Relaxed point defects in Cd4TeSe3 (Pmm2)

Each is one defect in a periodic cell, named by the atoms that it adds and removes. Nearby atoms may have rearranged, and its site needn't be the most stable one. Unless it was free, the lattice is the bulk crystal's, which may come from another functional.

Na in place of one Cd atom (Cd23NaSe18Te6, charge +1), loosely relaxed in r2SCAN+rVV10:
48
Lattice="0 8.7857 -6.1869 0 8.7857 6.1869 13.1736 0 0" pbc="T T T"
Te 6.58 8.783 -4.485
Te 1.442 8.78 -4.41
Te 11.764 8.779 -4.439
Cd 6.589 6.434 -2.904
Cd 6.589 11.131 -2.906
Cd 2.074 6.501 -2.765
Cd 11.113 6.512 -2.782
Cd 11.09 11.039 -2.789
Cd 2.083 11.057 -2.777
Se 13.167 2.621 -1.564
Se 8.809 6.562 -1.454
Se -0.001 15.019 -1.489
Se 4.365 2.318 -1.424
Se 8.793 2.315 -1.421
Se 4.374 6.564 -1.442
Se 4.377 11.007 -1.444
Se 8.8 11.005 -1.446
Se 4.375 15.258 -1.433
Se 8.802 15.256 -1.428
Se 0 6.512 -1.158
Se 13.171 11.062 -1.185
Cd 4.376 8.785 0.009
Cd 8.798 8.779 0
Cd 0.002 8.794 0.126
Cd 4.396 4.448 0.176
Cd 8.786 4.452 0.173
Cd 4.394 13.128 0.168
Cd 8.774 13.125 0.171
Cd 0 4.35 0.37
Cd 13.162 13.196 0.363
Se 6.591 4.402 1.647
Se 6.583 13.166 1.648
Se 2.264 4.273 1.7
Se 10.912 4.272 1.703
Te 6.589 8.787 1.707
Se 2.261 13.31 1.684
Se 10.9 13.299 1.696
Te 2.232 8.783 1.796
Te 10.939 8.776 1.786
Cd 2.154 6.385 3.25
Cd 2.175 11.19 3.221
Cd 10.984 11.17 3.231
Cd 11.019 6.388 3.25
Cd 6.591 6.47 3.264
Cd 6.579 11.1 3.27
Na 0.082 8.83 5.199
Cd 4.64 8.785 5.868
Cd 8.521 8.783 5.868

Na in place of one Cd atom (Cd23NaSe18Te6, atomic moments summing to 0.6 μB), relaxed in r2SCAN+rVV10:
48
Lattice="0 8.7857 -6.1869 0 8.7857 6.1869 13.1736 0 0" pbc="T T T"
Cd 4.207 8.846 -6.133
Te 10.895 8.615 -4.652
Te 6.504 8.78 -4.533
Te 2.065 9.151 -4.192
Cd 2.22 6.62 -3.002
Cd 11.023 10.901 -3.022
Cd 10.923 6.442 -2.887
Cd 6.584 6.532 -2.869
Cd 6.648 11.081 -2.913
Se 0.206 10.603 -1.9
Na 2.134 12.543 -1.735
Se 0.009 6.317 -1.507
Se 8.876 10.975 -1.458
Se 4.478 11.081 -1.465
Se 8.754 15.224 -1.482
Se 0.102 15.272 -1.498
Se 0.013 2.19 -1.385
Se 8.781 2.236 -1.419
Se 4.337 2.277 -1.418
Se 4.372 6.536 -1.425
Se 8.769 6.496 -1.37
Se 4.289 15.332 -1.358
Cd 13.17 8.617 -0.213
Cd 4.44 8.853 -0.102
Cd 8.789 8.764 0.013
Cd 0.105 17.496 0.037
Cd 8.792 13.109 0.109
Cd 0.067 4.316 0.241
Cd 4.33 4.416 0.192
Cd 8.785 4.352 0.212
Cd 4.652 13.121 0.174
Cd 13.117 13.623 0.52
Te 2.174 8.924 1.549
Te 11.058 8.706 1.637
Se 2.295 13.226 1.596
Se 2.216 4.316 1.716
Se 10.995 4.307 1.671
Se 6.565 4.383 1.651
Te 6.576 8.751 1.711
Se 10.92 13.067 1.711
Se 6.711 13.181 1.759
Cd 2.301 6.595 2.994
Cd 6.488 6.449 3.298
Cd 10.989 6.41 3.263
Cd 11.009 10.939 3.322
Cd 6.559 11.036 3.314
Cd 2.152 11.144 3.262
Cd 8.661 8.709 6.065

Na in place of one Cd atom (Cd47NaSe36Te12, charge -1), relaxed in r2SCAN+rVV10:
96
Lattice="0 8.7857 -12.3738 0 -8.7857 -12.3738 -13.1736 8.7857 0" pbc="T T T"
Se -6.587 4.392 -23.077
Cd -6.589 2.288 -21.478
Cd -2.202 2.25 -21.483
Cd -10.974 6.531 -21.478
Cd -6.584 6.492 -21.473
Se -0.003 -2.281 -19.969
Se -4.406 2.271 -19.977
Se -0.002 2.281 -19.969
Se -8.769 6.514 -19.977
Cd -4.394 0.001 -18.614
Cd -0.001 0 -18.623
Cd -8.783 8.785 -18.615
Cd 0 -4.387 -18.362
Cd -8.757 4.401 -18.38
Cd -4.416 4.38 -18.376
Cd 0 4.387 -18.362
Te -6.581 0 -16.869
Te -2.198 0.002 -16.888
Se -10.952 4.418 -16.918
Se -6.588 4.388 -16.858
Se -2.219 4.366 -16.916
Te -10.977 8.786 -16.888
Te -6.595 8.785 -16.871
Cd -6.602 -2.287 -15.253
Cd -2.195 -2.293 -15.284
Cd -10.981 2.343 -15.283
Cd -6.602 2.286 -15.252
Cd -2.195 2.295 -15.283
Cd -2.184 6.442 -15.284
Cd -10.981 6.491 -15.285
Cd -6.579 6.494 -15.26
Cd -10.982 11.081 -15.285
Cd -6.581 11.076 -15.261
Se 0 -6.313 -13.877
Se 0.001 6.329 -13.864
Se -4.387 -2.274 -13.78
Se -0.001 -2.223 -13.794
Se -8.792 2.249 -13.765
Se -0.001 2.231 -13.792
Se -4.387 2.274 -13.779
Se -8.79 6.508 -13.781
Se -4.384 6.527 -13.777
Se -8.79 11.06 -13.781
Cd -4.393 0 -12.413
Cd 0 0.004 -12.397
Cd -8.783 8.784 -12.417
Cd -8.877 -0.004 -12.32
Cd -4.303 8.786 -12.346
Cd -4.376 -4.404 -12.179
Cd -0.001 -4.34 -12.18
Cd -0.001 4.347 -12.178
Cd -8.8 4.379 -12.179
Cd -4.376 4.404 -12.179
Cd -8.799 13.189 -12.178
Se -2.194 -4.389 -10.675
Te -11.102 -0.003 -10.695
Te -6.593 -0.001 -10.698
Te -2.201 0.001 -10.672
Se -10.982 4.394 -10.675
Se -6.588 4.392 -10.704
Se -2.194 4.39 -10.674
Te -10.972 8.785 -10.675
Te -6.583 8.786 -10.71
Te -2.071 8.787 -10.706
Se -10.981 13.174 -10.674
Cd -2.199 -2.299 -9.075
Cd -10.974 2.25 -9.106
Cd -6.585 2.292 -9.099
Cd -2.198 2.3 -9.074
Cd -10.977 6.485 -9.077
Cd -6.59 6.497 -9.106
Cd -2.202 6.537 -9.109
Cd -10.976 11.083 -9.076
Se -4.399 -2.268 -7.586
Se 0 -2.263 -7.58
Se -8.77 2.272 -7.602
Se -4.4 2.267 -7.587
Se 0.001 2.263 -7.58
Se -8.775 6.519 -7.591
Se -4.407 6.516 -7.605
Se -8.774 11.05 -7.59
Cd -4.386 0 -6.21
Cd -13.172 8.786 -6.193
Cd -8.788 8.784 -6.211
Cd -8.761 4.384 -6.005
Cd -4.419 4.407 -6.006
Te -2.201 0 -4.473
Se -10.955 4.37 -4.541
Se -6.59 4.396 -4.485
Se -2.222 4.424 -4.547
Te -10.971 8.786 -4.471
Cd -2.19 2.347 -2.917
Cd -10.986 6.444 -2.905
Se -4.385 2.259 -1.404
Se -8.793 6.531 -1.392
Na -13.165 8.798 -0.397
